Trigonal NiMoH6 from first principles

This crystal was built from NiMoF6 (R-3; itself a constructed crystal) by replacing F by H.

Our DFT code relaxed the cell in r2SCAN, with our DFT code's soft PAW datasets, plane waves to 500 eV, Gaussian smearing of 0.1 eV. A copy was also relaxed with the hybrid HSE06 (our DFT code) and PBEsol (our DFT code).

Computing times, on virtual CPUs of a shared AMD EPYC server
Method | k-points | One run
r2SCAN (our DFT code) | 9×9×9 | 18 s on 1 CPU
PBEsol (our DFT code) | 9×9×9 | 14 s on 1 CPU
HSE06 (our DFT code) | 9×9×9 | 40 s on 2 CPUs
RPA@r2SCAN (VASP) | n/a | not given
PBEsol+DMFT (w2dynamics) | 12×12×12 | not given
One run is the wall time to compute the 8-atom cell from scratch, at fixed geometry with those k-points, plus any analysis of its bands, orbitals and charges, which differs between methods. The RPA's time for a cell covers about twenty starts of its program, on the primitive cell and several k-meshes, which count as one run. DMFT's k-points and times are for primitive cells, which can have fewer atoms, and one run covers its bands and all the iterations of its loop.

The cell's proportions changed by 26% as it relaxed. A machine-learned potential finds that this structure, once disturbed, distorts and gains at least 146 meV per atom. The properties listed below are for a state with no moment on Ni. HSE06 tends to make a metal's bands too wide and its moments too large, so a GGA is often nearer to measurement. The density of states is a broadened average over interpolated bands, and can be 20% or more from the value at the Fermi level itself.

data_NiMoH6
_symmetry_space_group_name_H-M 'R-3m'
_symmetry_Int_Tables_number 166
_cell_length_a 3.594
_cell_length_b 3.594
_cell_length_c 12.222
_cell_angle_alpha 90
_cell_angle_beta 90
_cell_angle_gamma 120
loop_
_atom_site_label
_atom_site_fract_x
_atom_site_fract_y
_atom_site_fract_z
H1 0.3588 0.1794 0.0898
Ni1 0 0 0
Mo1 0 0 0.5

Property | Method and value
Formation energy (eV/atom) | r2SCAN gives 0.366, HSE06 gives 0.382, PBEsol gives 0.242
Volume per atom (Å³) | r2SCAN gives 5.70, HSE06 gives 5.60, PBEsol gives 5.59
Bulk modulus (GPa) | r2SCAN gives 157, HSE06 gives 164, PBEsol gives 165
Density of states at E_F (states/eV per atom) | r2SCAN gives 0.33, HSE06 gives 0.24, PBEsol gives 0.33

It has no band gap in r2SCAN, and the states at the Fermi level are mainly Mo d. It has none in HSE06 either. Local-orbital vdW-DF2 in the program SIESTA disagrees on the volume per atom, giving 6.41 Å³. Dynamical mean-field theory (PBEsol+DMFT in w2dynamics; U = 3.7 eV and J = 0.53 eV on Mo d; U = 8.9 eV and J = 0.93 eV on Ni d) describes the paramagnet at 600 K. Such results depend on U and J. The paramagnet is a Fermi liquid. It has a mass enhancement of 1.2 and no large unscreened d moment.

At 0 K, PBEsol finds it unstable, with imaginary vibration at the zone centre (down to 272i cm⁻¹). In r2SCAN it is unstable against its elements. The RPA's numerical error is about 5 meV per atom in a crystal with a clear gap and 15 in one without (40 in a magnetic metal), or at times three times that, so it doesn't resolve smaller differences. Its formation energies count from magnetic elements whose own energies can be 0.1 to 0.2 eV per atom off. In RPA@r2SCAN (VASP), at the r2SCAN geometry, this crystal's formation energy from the elements is 0.475 eV/atom.